Relaxed surfaces of HfN15CaY14O (P4mm)

Miller indices refer to the conventional cell with roughly a = 3.4 Å, c = 38.9 Å. A slab's termination, or an adsorbate's site, needn't be the most stable one. Unless it was free, the lattice is the bulk crystal's, which may come from another functional.

A (100) slab with Ca3HfN14Y22O4 beyond the crystal's formula (Ca5Hf3N44O6Y50), relaxed in r2SCAN+rVV10:
108
Lattice="3.4307 0 0 0 38.8883 0 0 0 32.4534" pbc="T T F"
O 1.715 3.07 9.254
Ca 0 4.444 9.289
Y 1.715 7.383 11.142
Y 1.715 11.849 11.096
Y 1.715 17.068 11.149
Y 1.715 21.9 11.148
Y 1.715 27.083 11.096
Y 1.715 31.442 11.094
Y 1.715 2.196 11.159
O 1.715 5.046 11.174
Y 1.715 36.729 11.22
N 1.715 9.725 11.312
N 1.715 29.265 11.277
N 1.715 38.866 11.621
N 0 12.156 12.616
N 0 17.056 12.636
N 0 21.915 12.64
N 0 26.818 12.608
N 0 31.713 12.607
Ca 0 4.862 12.729
N 0 7.3 12.703
N 0 2.289 12.752
Y 0 9.673 12.838
Y 0 14.534 12.848
N 0 36.646 12.76
Hf 0 0.025 12.939
Y 0 19.482 12.917
Y 0 24.422 12.854
Y 0 29.264 12.863
Y 0 34.116 12.862
N 1.715 14.566 14.435
N 1.715 24.39 14.439
N 1.715 34.129 14.447
Y 1.715 2.431 14.542
O 1.715 4.81 14.519
Y 1.715 7.259 14.539
Y 1.715 12.118 14.541
Y 1.715 17.012 14.542
N 1.715 19.481 14.477
Y 1.715 21.945 14.542
Y 1.715 26.836 14.549
N 1.715 29.262 14.538
Y 1.715 31.691 14.546
N 1.715 0.064 14.633
N 1.715 9.676 14.557
Y 1.715 36.556 14.565
Hf 0 0.045 16.227
N 0 2.312 16.227
Ca 0 4.829 16.227
N 0 7.237 16.227
Y 0 9.696 16.227
N 0 12.143 16.227
Y 0 14.575 16.227
N 0 17.018 16.227
Y 0 19.479 16.227
N 0 21.941 16.227
Y 0 24.382 16.227
N 0 26.807 16.227
Y 0 29.266 16.227
N 0 31.724 16.227
Y 0 34.135 16.227
N 0 36.66 16.227
N 1.715 0.064 17.821
Y 1.715 2.431 17.912
O 1.715 4.81 17.935
Y 1.715 7.259 17.914
N 1.715 9.676 17.896
Y 1.715 12.118 17.912
Y 1.715 17.012 17.911
Y 1.715 21.945 17.911
Y 1.715 26.836 17.905
N 1.715 29.262 17.915
Y 1.715 31.691 17.907
Y 1.715 36.556 17.888
N 1.715 14.566 18.018
N 1.715 19.481 17.976
N 1.715 24.39 18.015
N 1.715 34.129 18.006
Hf 0 0.025 19.514
Y 0 19.482 19.536
Y 0 9.673 19.615
Y 0 14.534 19.605
Y 0 24.422 19.599
Y 0 29.264 19.59
Y 0 34.116 19.591
N 0 2.289 19.701
Ca 0 4.862 19.725
N 0 36.646 19.693
N 0 7.3 19.75
N 0 12.156 19.837
N 0 17.056 19.817
N 0 21.915 19.814
N 0 26.818 19.846
N 0 31.713 19.847
N 1.715 38.866 20.832
N 1.715 9.725 21.141
N 1.715 29.265 21.176
Y 1.715 36.729 21.233
Y 1.715 2.196 21.295
O 1.715 5.046 21.279
Y 1.715 7.383 21.311
Y 1.715 17.068 21.304
Y 1.715 21.9 21.305
Y 1.715 11.849 21.358
Y 1.715 27.083 21.358
Y 1.715 31.442 21.359
O 1.715 3.07 23.199
Ca 0 4.444 23.164

A (100) slab with Ca2NY6O3 beyond the crystal's formula (Ca5Hf3N46O6Y48), relaxed in r2SCAN+rVV10:
108
Lattice="3.4307 0 0 0 38.8883 0 0 0 32.4534" pbc="T T F"
O 1.715 3.067 9.267
Ca 0 4.442 9.312
Y 1.715 11.847 11.109
Y 1.715 22.286 11.086
Y 1.715 31.363 11.085
Y 1.715 2.188 11.168
O 1.715 5.047 11.181
Y 1.715 7.403 11.164
Y 1.715 26.793 11.173
Y 1.715 36.72 11.227
N 1.715 9.708 11.331
N 1.715 24.45 11.267
N 1.715 29.223 11.255
N 1.715 38.857 11.626
N 0 12.162 12.604
N 0 21.962 12.57
N 0 31.688 12.594
Ca 0 4.872 12.741
N 0 7.308 12.719
N 0 26.811 12.674
N 0 2.28 12.759
Y 0 14.832 12.788
Y 0 19.281 12.785
Y 0 24.429 12.819
Y 0 29.179 12.805
N 0 36.634 12.762
Hf 0 0.013 12.947
Y 0 9.7 12.855
Y 0 34.077 12.854
N 0 17.06 12.999
N 1.715 14.615 14.384
N 1.715 19.5 14.374
N 1.715 34.098 14.44
Y 1.715 2.426 14.546
O 1.715 4.805 14.526
Y 1.715 12.217 14.494
Y 1.715 17.056 14.518
Y 1.715 21.908 14.485
N 1.715 24.354 14.54
N 1.715 29.244 14.534
Y 1.715 31.642 14.534
N 1.715 0.049 14.634
Y 1.715 7.296 14.55
N 1.715 9.703 14.568
Y 1.715 26.795 14.569
Y 1.715 36.532 14.565
Hf 0 0.029 16.227
N 0 2.301 16.227
Ca 0 4.842 16.227
N 0 7.258 16.227
Y 0 9.77 16.227
N 0 12.224 16.227
Y 0 14.629 16.227
N 0 17.062 16.227
Y 0 19.486 16.227
N 0 21.877 16.227
Y 0 24.329 16.227
N 0 26.796 16.227
Y 0 29.238 16.227
N 0 31.693 16.227
Y 0 34.102 16.227
N 0 36.639 16.227
N 1.715 0.049 17.819
Y 1.715 2.426 17.907
O 1.715 4.805 17.928
Y 1.715 7.296 17.903
N 1.715 9.703 17.885
Y 1.715 17.056 17.935
N 1.715 24.354 17.913
Y 1.715 26.795 17.884
N 1.715 29.244 17.919
Y 1.715 31.642 17.919
Y 1.715 36.532 17.889
Y 1.715 12.217 17.96
Y 1.715 21.908 17.968
N 1.715 34.098 18.013
N 1.715 14.615 18.07
N 1.715 19.5 18.079
Hf 0 0.013 19.507
N 0 17.06 19.454
Y 0 9.7 19.599
Y 0 24.429 19.634
Y 0 29.179 19.649
Y 0 34.077 19.599
N 0 2.28 19.694
Ca 0 4.872 19.712
N 0 7.308 19.734
Y 0 14.832 19.666
Y 0 19.281 19.668
N 0 36.634 19.691
N 0 12.162 19.849
N 0 26.811 19.78
N 0 21.962 19.884
N 0 31.688 19.859
N 1.715 38.857 20.828
N 1.715 9.708 21.122
N 1.715 24.45 21.187
N 1.715 29.223 21.198
Y 1.715 36.72 21.226
Y 1.715 2.188 21.285
O 1.715 5.047 21.272
Y 1.715 7.403 21.289
Y 1.715 11.847 21.345
Y 1.715 26.793 21.28
Y 1.715 22.286 21.368
Y 1.715 31.363 21.368
Ca 0 4.442 23.141
O 1.715 3.067 23.186

A (100) slab with Ca2NY8O3 beyond the crystal's formula (Ca5Hf3N46O6Y50), relaxed in r2SCAN+rVV10:
110
Lattice="3.4307 0 0 0 38.8883 0 0 0 32.4534" pbc="T T F"
O 1.715 3.066 9.267
Ca 0 4.442 9.302
Y 1.715 7.385 11.144
Y 1.715 11.856 11.1
Y 1.715 22.27 11.08
Y 1.715 31.366 11.077
Y 1.715 2.177 11.163
O 1.715 5.056 11.177
Y 1.715 17.051 11.172
Y 1.715 26.82 11.161
Y 1.715 36.712 11.224
N 1.715 9.732 11.317
N 1.715 24.419 11.254
N 1.715 29.221 11.253
N 1.715 38.85 11.623
N 0 12.166 12.622
N 0 17.062 12.637
N 0 21.953 12.593
N 0 31.69 12.587
Ca 0 4.859 12.731
N 0 7.303 12.708
N 0 26.819 12.657
N 0 2.277 12.754
Y 0 9.676 12.84
Y 0 24.449 12.802
Y 0 29.192 12.803
N 0 36.63 12.763
Hf 0 0.006 12.944
Y 0 14.54 12.86
Y 0 19.575 12.853
Y 0 34.079 12.852
N 1.715 14.588 14.44
N 1.715 19.524 14.431
N 1.715 34.099 14.44
Y 1.715 2.417 14.543
O 1.715 4.803 14.52
Y 1.715 7.258 14.539
Y 1.715 12.127 14.546
Y 1.715 17.055 14.532
Y 1.715 21.99 14.538
N 1.715 24.377 14.533
N 1.715 29.255 14.531
Y 1.715 31.649 14.533
N 1.715 0.045 14.634
N 1.715 9.686 14.56
Y 1.715 26.823 14.562
Y 1.715 36.53 14.563
Hf 0 0.025 16.227
N 0 2.297 16.227
Ca 0 4.823 16.227
N 0 7.239 16.227
Y 0 9.699 16.227
N 0 12.159 16.227
Y 0 14.604 16.227
N 0 17.059 16.227
Y 0 19.507 16.227
N 0 21.936 16.227
Y 0 24.393 16.227
N 0 26.817 16.227
Y 0 29.252 16.227
N 0 31.701 16.227
Y 0 34.104 16.227
N 0 36.637 16.227
N 1.715 0.045 17.82
Y 1.715 2.417 17.91
O 1.715 4.803 17.934
Y 1.715 7.258 17.914
N 1.715 9.686 17.894
Y 1.715 12.127 17.908
Y 1.715 17.055 17.921
Y 1.715 21.99 17.915
N 1.715 24.377 17.921
Y 1.715 26.823 17.892
N 1.715 29.255 17.923
Y 1.715 31.649 17.92
Y 1.715 36.53 17.89
N 1.715 14.588 18.014
N 1.715 19.524 18.022
N 1.715 34.099 18.014
Hf 0 0.006 19.51
Y 0 9.676 19.613
Y 0 14.54 19.593
Y 0 19.575 19.601
Y 0 34.079 19.602
N 0 2.277 19.7
Ca 0 4.859 19.723
N 0 7.303 19.746
Y 0 24.449 19.652
Y 0 29.192 19.65
N 0 36.63 19.69
N 0 12.166 19.832
N 0 17.062 19.816
N 0 26.819 19.796
N 0 21.953 19.86
N 0 31.69 19.866
N 1.715 38.85 20.83
N 1.715 9.732 21.137
N 1.715 24.419 21.2
N 1.715 29.221 21.201
Y 1.715 36.712 21.229
Y 1.715 2.177 21.29
O 1.715 5.056 21.276
Y 1.715 7.385 21.309
Y 1.715 17.051 21.281
Y 1.715 26.82 21.293
Y 1.715 11.856 21.354
Y 1.715 22.27 21.374
Y 1.715 31.366 21.376
O 1.715 3.066 23.187
Ca 0 4.442 23.152

A (100) slab with Ca2N3Y6O3 beyond the crystal's formula (Ca5Hf3N48O6Y48), relaxed in r2SCAN+rVV10:
110
Lattice="3.4307 0 0 0 38.8883 0 0 0 32.4534" pbc="T T F"
O 1.715 3.067 9.275
Ca 0 4.45 9.338
Y 1.715 2.108 11.136
O 1.715 5.117 11.143
Y 1.715 7.47 11.143
Y 1.715 16.686 11.091
Y 1.715 27.192 11.087
Y 1.715 12.106 11.172
Y 1.715 31.739 11.172
Y 1.715 36.447 11.217
N 1.715 9.786 11.303
N 1.715 14.537 11.272
N 1.715 29.358 11.266
N 1.715 34.161 11.291
N 1.715 38.779 11.607
N 0 17.02 12.579
N 0 26.862 12.571
N 0 2.236 12.716
Ca 0 4.888 12.7
N 0 7.333 12.7
N 0 12.154 12.694
N 0 31.721 12.675
Y 0 9.753 12.783
Y 0 14.525 12.803
Y 0 19.7 12.791
Y 0 24.16 12.786
Y 0 29.341 12.808
Y 0 34.109 12.781
N 0 36.591 12.753
Hf 0 38.821 12.86
N 0 21.934 12.999
N 1.715 19.484 14.377
N 1.715 24.383 14.373
Y 1.715 2.402 14.519
O 1.715 4.782 14.507
Y 1.715 7.306 14.523
N 1.715 14.602 14.547
Y 1.715 17.061 14.481
Y 1.715 21.932 14.519
Y 1.715 26.802 14.481
N 1.715 29.252 14.541
N 1.715 0.025 14.635
N 1.715 9.685 14.571
Y 1.715 12.157 14.559
Y 1.715 31.7 14.562
N 1.715 34.126 14.563
Y 1.715 36.507 14.571
Hf 0 0.022 16.227
N 0 2.271 16.227
Ca 0 4.831 16.227
N 0 7.246 16.227
Y 0 9.714 16.227
N 0 12.155 16.227
Y 0 14.638 16.227
N 0 17.096 16.227
Y 0 19.489 16.227
N 0 21.936 16.227
Y 0 24.373 16.227
N 0 26.767 16.227
Y 0 29.224 16.227
N 0 31.692 16.227
Y 0 34.107 16.227
N 0 36.661 16.227
N 1.715 0.025 17.818
Y 1.715 2.402 17.935
O 1.715 4.782 17.947
Y 1.715 7.306 17.93
N 1.715 9.685 17.883
Y 1.715 12.157 17.895
N 1.715 14.602 17.906
Y 1.715 21.932 17.934
N 1.715 29.252 17.912
Y 1.715 31.7 17.892
N 1.715 34.126 17.891
Y 1.715 36.507 17.883
Y 1.715 17.061 17.972
Y 1.715 26.802 17.972
N 1.715 19.484 18.076
N 1.715 24.383 18.08
N 0 21.934 19.454
Y 0 29.341 19.645
Hf 0 38.821 19.593
N 0 2.236 19.737
Y 0 9.753 19.67
Y 0 14.525 19.651
Y 0 19.7 19.662
Y 0 24.16 19.668
Y 0 34.109 19.672
N 0 36.591 19.7
Ca 0 4.888 19.753
N 0 7.333 19.753
N 0 12.154 19.759
N 0 31.721 19.778
N 0 17.02 19.874
N 0 26.862 19.882
N 1.715 38.779 20.846
N 1.715 9.786 21.15
N 1.715 14.537 21.182
N 1.715 29.358 21.188
N 1.715 34.161 21.163
Y 1.715 36.447 21.236
Y 1.715 2.108 21.318
O 1.715 5.117 21.311
Y 1.715 7.47 21.311
Y 1.715 12.106 21.281
Y 1.715 31.739 21.281
Y 1.715 16.686 21.363
Y 1.715 27.192 21.366
Ca 0 4.45 23.115
O 1.715 3.067 23.178

A (100) slab with Ca2N3Y8O3 beyond the crystal's formula (Ca5Hf3N48O6Y50), relaxed in r2SCAN+rVV10:
112
Lattice="3.4307 0 0 0 38.8883 0 0 0 32.4534" pbc="T T F"
O 1.715 3.087 9.278
Ca 0 4.47 9.33
Y 1.715 7.479 11.14
Y 1.715 16.728 11.088
Y 1.715 22.242 11.085
Y 1.715 31.347 11.081
Y 1.715 2.18 11.165
O 1.715 5.109 11.158
Y 1.715 12.101 11.166
N 1.715 14.59 11.25
Y 1.715 26.791 11.167
Y 1.715 36.717 11.23
N 1.715 9.801 11.294
N 1.715 24.397 11.256
N 1.715 29.202 11.259
N 1.715 38.854 11.628
N 0 17.046 12.602
N 0 21.923 12.595
N 0 31.678 12.59
Ca 0 4.91 12.715
N 0 7.35 12.696
N 0 12.165 12.679
N 0 26.796 12.663
N 0 2.286 12.753
Y 0 9.762 12.782
Y 0 14.534 12.785
Y 0 19.479 12.815
Y 0 24.417 12.807
Y 0 29.169 12.807
N 0 36.635 12.767
Y 0 34.073 12.853
Hf 0 0.014 12.951
N 1.715 19.48 14.395
N 1.715 34.094 14.44
Y 1.715 2.443 14.541
O 1.715 4.82 14.515
Y 1.715 7.324 14.525
N 1.715 14.601 14.534
Y 1.715 17.009 14.519
Y 1.715 21.942 14.523
N 1.715 24.348 14.534
N 1.715 29.238 14.534
Y 1.715 31.637 14.534
N 1.715 0.057 14.635
N 1.715 9.701 14.563
Y 1.715 12.16 14.554
Y 1.715 26.791 14.565
Y 1.715 36.533 14.566
Hf 0 0.039 16.227
N 0 2.312 16.227
Ca 0 4.863 16.227
N 0 7.27 16.227
Y 0 9.729 16.227
N 0 12.16 16.227
Y 0 14.607 16.227
N 0 17.065 16.227
Y 0 19.475 16.227
N 0 21.89 16.227
Y 0 24.35 16.227
N 0 26.793 16.227
Y 0 29.231 16.227
N 0 31.689 16.227
Y 0 34.101 16.227
N 0 36.642 16.227
N 1.715 0.057 17.818
Y 1.715 2.443 17.913
O 1.715 4.82 17.939
Y 1.715 7.324 17.929
N 1.715 9.701 17.89
Y 1.715 12.16 17.9
N 1.715 14.601 17.919
Y 1.715 17.009 17.935
Y 1.715 21.942 17.93
N 1.715 24.348 17.919
Y 1.715 26.791 17.889
N 1.715 29.238 17.92
Y 1.715 31.637 17.919
Y 1.715 36.533 17.887
N 1.715 34.094 18.013
N 1.715 19.48 18.059
Hf 0 0.014 19.503
Y 0 19.479 19.638
Y 0 24.417 19.647
Y 0 29.169 19.647
Y 0 34.073 19.6
N 0 2.286 19.701
Ca 0 4.91 19.738
Y 0 9.762 19.672
Y 0 14.534 19.669
N 0 36.635 19.686
N 0 7.35 19.757
N 0 12.165 19.774
N 0 26.796 19.791
N 0 17.046 19.851
N 0 21.923 19.858
N 0 31.678 19.864
N 1.715 38.854 20.825
N 1.715 9.801 21.159
N 1.715 14.59 21.204
N 1.715 24.397 21.197
N 1.715 29.202 21.195
Y 1.715 36.717 21.223
Y 1.715 2.18 21.289
O 1.715 5.109 21.296
Y 1.715 7.479 21.314
Y 1.715 12.101 21.287
Y 1.715 26.791 21.286
Y 1.715 16.728 21.365
Y 1.715 22.242 21.368
Y 1.715 31.347 21.372
Ca 0 4.47 23.124
O 1.715 3.087 23.175

A (100) slab with Ca2N5Y8O3 beyond the crystal's formula (Ca5Hf3N50O6Y50), relaxed in r2SCAN+rVV10:
114
Lattice="3.4307 0 0 0 38.8883 0 0 0 32.4534" pbc="T T F"
O 1.715 3.065 9.29
Ca 0 4.448 9.356
Y 1.715 2.08 11.139
O 1.715 5.133 11.145
Y 1.715 7.471 11.147
Y 1.715 16.739 11.095
Y 1.715 22.281 11.089
Y 1.715 26.907 11.15
Y 1.715 31.655 11.147
Y 1.715 12.101 11.172
N 1.715 24.426 11.245
N 1.715 29.266 11.227
Y 1.715 36.416 11.215
N 1.715 9.805 11.302
N 1.715 14.6 11.256
N 1.715 34.138 11.276
N 1.715 38.753 11.607
N 0 17.064 12.607
N 0 21.956 12.6
N 0 26.853 12.649
N 0 31.678 12.647
N 0 2.216 12.715
Ca 0 4.885 12.705
N 0 7.338 12.701
N 0 12.167 12.686
Y 0 29.269 12.729
Y 0 9.758 12.787
Y 0 14.54 12.788
Y 0 19.508 12.82
Y 0 24.479 12.782
Y 0 34.064 12.757
N 0 36.562 12.752
Hf 0 38.792 12.86
N 1.715 19.509 14.396
Y 1.715 2.381 14.519
O 1.715 4.77 14.506
Y 1.715 7.307 14.526
N 1.715 14.61 14.538
Y 1.715 17.028 14.52
Y 1.715 21.989 14.52
N 1.715 24.396 14.53
Y 1.715 26.857 14.546
N 1.715 29.261 14.537
Y 1.715 31.661 14.536
N 1.715 -0.002 14.636
N 1.715 9.688 14.567
Y 1.715 12.162 14.556
N 1.715 34.098 14.557
Y 1.715 36.472 14.567
N 0 2.251 16.227
Ca 0 4.82 16.227
N 0 7.244 16.227
Y 0 9.72 16.227
N 0 12.159 16.227
Y 0 14.617 16.227
N 0 17.084 16.227
Y 0 19.507 16.227
N 0 21.93 16.227
Y 0 24.4 16.227
N 0 26.833 16.227
Y 0 29.258 16.227
N 0 31.68 16.227
Y 0 34.069 16.227
N 0 36.633 16.227
Hf 0 38.884 16.227
N 1.715 -0.002 17.817
Y 1.715 2.381 17.935
O 1.715 4.77 17.948
Y 1.715 7.307 17.927
N 1.715 9.688 17.886
Y 1.715 12.162 17.898
N 1.715 14.61 17.916
Y 1.715 17.028 17.933
Y 1.715 21.989 17.934
N 1.715 24.396 17.924
Y 1.715 26.857 17.908
N 1.715 29.261 17.917
Y 1.715 31.661 17.917
N 1.715 34.098 17.896
Y 1.715 36.472 17.887
N 1.715 19.509 18.058
Y 0 19.508 19.634
Hf 0 38.792 19.593
N 0 2.216 19.738
Ca 0 4.885 19.748
Y 0 9.758 19.666
Y 0 14.54 19.665
Y 0 24.479 19.671
Y 0 29.269 19.725
Y 0 34.064 19.697
N 0 36.562 19.702
N 0 7.338 19.752
N 0 12.167 19.768
N 0 17.064 19.846
N 0 26.853 19.804
N 0 31.678 19.806
N 0 21.956 19.854
N 1.715 38.753 20.846
N 1.715 9.805 21.152
N 1.715 14.6 21.197
N 1.715 24.426 21.208
N 1.715 29.266 21.226
N 1.715 34.138 21.178
Y 1.715 36.416 21.238
Y 1.715 2.08 21.315
O 1.715 5.133 21.308
Y 1.715 7.471 21.307
Y 1.715 12.101 21.281
Y 1.715 26.907 21.303
Y 1.715 31.655 21.306
Y 1.715 16.739 21.358
Y 1.715 22.281 21.364
Ca 0 4.448 23.097
O 1.715 3.065 23.163

A (100) slab with Ca2N7Y12O3 beyond the crystal's formula (Ca5Hf3N52O6Y54), relaxed in r2SCAN+rVV10:
120
Lattice="3.4307 0 0 0 38.8883 0 0 0 32.4534" pbc="T T F"
Y 1.715 7.069 7.734
O 1.715 5.092 7.907
Ca 0 4.559 9.184
N 0 7.339 9.242
Y 0 9.64 9.478
N 1.715 9.586 10.957
O 1.715 4.677 11.084
Y 1.715 7.107 11.109
Y 1.715 12.418 11.093
Y 1.715 16.783 11.123
Y 1.715 22.271 11.089
Y 1.715 26.889 11.147
Y 1.715 31.624 11.139
Y 1.715 2.054 11.188
N 1.715 24.417 11.241
N 1.715 29.256 11.222
Y 1.715 36.41 11.206
N 1.715 14.648 11.328
N 1.715 34.141 11.263
N 1.715 38.766 11.636
N 0 17.072 12.636
N 0 21.954 12.601
N 0 26.841 12.644
N 0 31.657 12.637
Ca 0 4.683 12.744
N 0 7.178 12.731
N 0 12.138 12.673
Y 0 29.25 12.727
Y 0 34.043 12.74
N 0 36.535 12.748
N 0 2.156 12.782
Y 0 9.68 12.785
Y 0 19.52 12.829
Y 0 24.468 12.78
Y 0 14.584 12.874
Hf 0 38.767 12.884
N 1.715 19.512 14.407
O 1.715 4.691 14.508
Y 1.715 7.203 14.507
N 1.715 9.633 14.462
Y 1.715 12.11 14.528
Y 1.715 17.044 14.543
Y 1.715 21.991 14.521
N 1.715 24.391 14.528
Y 1.715 26.843 14.545
N 1.715 29.244 14.533
Y 1.715 31.639 14.533
Y 1.715 2.302 14.553
N 1.715 14.6 14.56
N 1.715 34.061 14.552
Y 1.715 36.424 14.56
N 1.715 38.82 14.65
N 0 2.186 16.227
Ca 0 4.756 16.227
N 0 7.193 16.227
Y 0 9.65 16.227
N 0 12.089 16.227
Y 0 14.577 16.227
N 0 17.085 16.227
Y 0 19.519 16.227
N 0 21.931 16.227
Y 0 24.394 16.227
N 0 26.821 16.227
Y 0 29.24 16.227
N 0 31.655 16.227
Y 0 34.036 16.227
N 0 36.578 16.227
Hf 0 38.812 16.227
N 1.715 38.82 17.804
Y 1.715 2.302 17.9
O 1.715 4.691 17.945
Y 1.715 7.203 17.947
Y 1.715 12.11 17.926
N 1.715 14.6 17.894
Y 1.715 17.044 17.911
Y 1.715 21.991 17.932
N 1.715 24.391 17.926
Y 1.715 26.843 17.908
N 1.715 29.244 17.92
Y 1.715 31.639 17.921
N 1.715 34.061 17.902
Y 1.715 36.424 17.893
N 1.715 9.633 17.991
N 1.715 19.512 18.047
Y 0 14.584 19.579
Y 0 19.52 19.625
Hf 0 38.767 19.569
N 0 2.156 19.672
Ca 0 4.683 19.709
N 0 7.178 19.723
Y 0 9.68 19.669
Y 0 24.468 19.673
Y 0 29.25 19.726
Y 0 34.043 19.714
N 0 36.535 19.706
N 0 12.138 19.781
N 0 17.072 19.817
N 0 26.841 19.809
N 0 31.657 19.817
N 0 21.954 19.853
N 1.715 38.766 20.817
N 1.715 14.648 21.125
N 1.715 24.417 21.213
N 1.715 29.256 21.231
N 1.715 34.141 21.191
Y 1.715 36.41 21.247
Y 1.715 2.054 21.265
Y 1.715 7.107 21.344
Y 1.715 16.783 21.331
Y 1.715 26.889 21.307
Y 1.715 31.624 21.314
O 1.715 4.677 21.369
Y 1.715 12.418 21.361
Y 1.715 22.271 21.365
N 1.715 9.586 21.497
Y 0 9.64 22.975
N 0 7.339 23.212
Ca 0 4.559 23.27
O 1.715 5.092 24.547
Y 1.715 7.069 24.719

A (100) slab with Ca2N3Y10O3 beyond the crystal's formula (Ca5Hf3N48O6Y52), relaxed in r2SCAN+rVV10:
114
Lattice="3.4307 0 0 0 38.8883 0 0 0 32.4534" pbc="T T F"
O 1.715 3.029 9.245
Ca 0 4.403 9.292
Y 0 14.536 9.507
N 1.715 14.711 10.903
Y 1.715 11.791 11.049
Y 1.715 17.111 11.085
Y 1.715 22.264 11.098
Y 1.715 31.372 11.075
Y 1.715 2.187 11.165
O 1.715 4.978 11.18
Y 1.715 7.364 11.166
Y 1.715 26.821 11.161
Y 1.715 36.715 11.223
N 1.715 9.631 11.348
N 1.715 24.426 11.254
N 1.715 29.228 11.25
N 1.715 38.851 11.624
N 0 17.107 12.635
N 0 21.976 12.62
N 0 31.695 12.585
Ca 0 4.835 12.738
N 0 7.263 12.727
N 0 12.137 12.655
N 0 26.83 12.657
N 0 2.263 12.763
Y 0 9.666 12.841
Y 0 14.563 12.791
Y 0 24.456 12.802
Y 0 29.198 12.8
N 0 36.626 12.759
Hf 0 0.008 12.942
Y 0 19.591 12.874
Y 0 34.081 12.85
N 1.715 14.601 14.441
N 1.715 19.532 14.444
N 1.715 34.1 14.438
Y 1.715 2.409 14.546
O 1.715 4.781 14.529
Y 1.715 7.257 14.544
Y 1.715 12.151 14.512
Y 1.715 17.053 14.513
Y 1.715 22.008 14.542
N 1.715 24.395 14.535
N 1.715 29.264 14.53
Y 1.715 31.653 14.533
N 1.715 0.039 14.634
N 1.715 9.66 14.574
Y 1.715 26.829 14.561
Y 1.715 36.528 14.563
Hf 0 0.019 16.227
N 0 2.284 16.227
Ca 0 4.814 16.227
N 0 7.225 16.227
Y 0 9.717 16.227
N 0 12.166 16.227
Y 0 14.609 16.227
N 0 17.066 16.227
Y 0 19.516 16.227
N 0 21.945 16.227
Y 0 24.407 16.227
N 0 26.83 16.227
Y 0 29.257 16.227
N 0 31.705 16.227
Y 0 34.107 16.227
N 0 36.632 16.227
N 1.715 0.039 17.819
Y 1.715 2.409 17.907
O 1.715 4.781 17.924
Y 1.715 7.257 17.909
N 1.715 9.66 17.88
Y 1.715 12.151 17.942
Y 1.715 17.053 17.94
Y 1.715 22.008 17.911
N 1.715 24.395 17.918
Y 1.715 26.829 17.893
N 1.715 29.264 17.924
Y 1.715 31.653 17.921
Y 1.715 36.528 17.891
N 1.715 14.601 18.012
N 1.715 19.532 18.009
N 1.715 34.1 18.015
Hf 0 0.008 19.511
Y 0 9.666 19.612
Y 0 19.591 19.58
Y 0 34.081 19.603
N 0 2.263 19.691
Ca 0 4.835 19.716
N 0 7.263 19.727
Y 0 14.563 19.662
Y 0 24.456 19.651
Y 0 29.198 19.653
N 0 36.626 19.695
N 0 12.137 19.798
N 0 17.107 19.818
N 0 21.976 19.834
N 0 26.83 19.797
N 0 31.695 19.869
N 1.715 38.851 20.829
N 1.715 9.631 21.106
N 1.715 24.426 21.199
N 1.715 29.228 21.203
Y 1.715 36.715 21.23
Y 1.715 2.187 21.289
O 1.715 4.978 21.273
Y 1.715 7.364 21.288
Y 1.715 26.821 21.292
Y 1.715 11.791 21.404
Y 1.715 17.111 21.368
Y 1.715 22.264 21.356
Y 1.715 31.372 21.379
N 1.715 14.711 21.55
Y 0 14.536 22.947
O 1.715 3.029 23.208
Ca 0 4.403 23.161
